Relaxed crystal structures

NbRu3 (P63/mmc), relaxed in r2SCAN:
{"group": "P6_3/mmc", "cell": {"a": 5.55, "c": 4.355}, "sites": [["Nb", "2c", "1/3", "2/3", 0.25], ["Ru", "6h", 0.8342, 0.6684, 0.25]]}
